Relaxed structures: P-6m2 NbN(10-10) on Fm-3m PbS(100)

2 cells of NbN(10-10) on 1 of PbS(100), with [1-21-3] along [011]; the film is strained by +3.5% and +0.8% in the plane and −1.1% along its normal. The learned potential PET-MAD placed the film on the substrate, for up to three pairs of terminations. DFT then relaxed up to 6 Å on each side of the interface, with the rest of the substrate held and the rest of the film rigid, and the same atoms of each slab alone.

The strained slab of P-6m2 NbN(10-10) alone (10 N and 10 Nb atoms), relaxed in r2SCAN+rVV10:
20
Lattice="4.2033 0 0 0 4.2033 0 0 0 24" pbc="T T F"
N 1.763 0.022 6.68
N 3.864 2.124 6.68
Nb 3.864 0.022 7.241
Nb 1.763 2.124 7.24
N 0.712 1.073 9.012
N 2.813 3.175 9.012
Nb 2.813 1.073 9.828
Nb 0.712 3.175 9.828
N 1.763 0.022 11.526
N 3.865 2.124 11.526
Nb 3.862 0.023 12.367
Nb 1.76 2.124 12.367
N 0.708 1.075 14.045
N 2.81 3.177 14.045
Nb 2.81 1.075 14.902
Nb 0.708 3.177 14.902
N 1.761 0.025 16.594
N 3.863 2.126 16.594
Nb 3.865 0.028 17.367
Nb 1.763 2.13 17.367
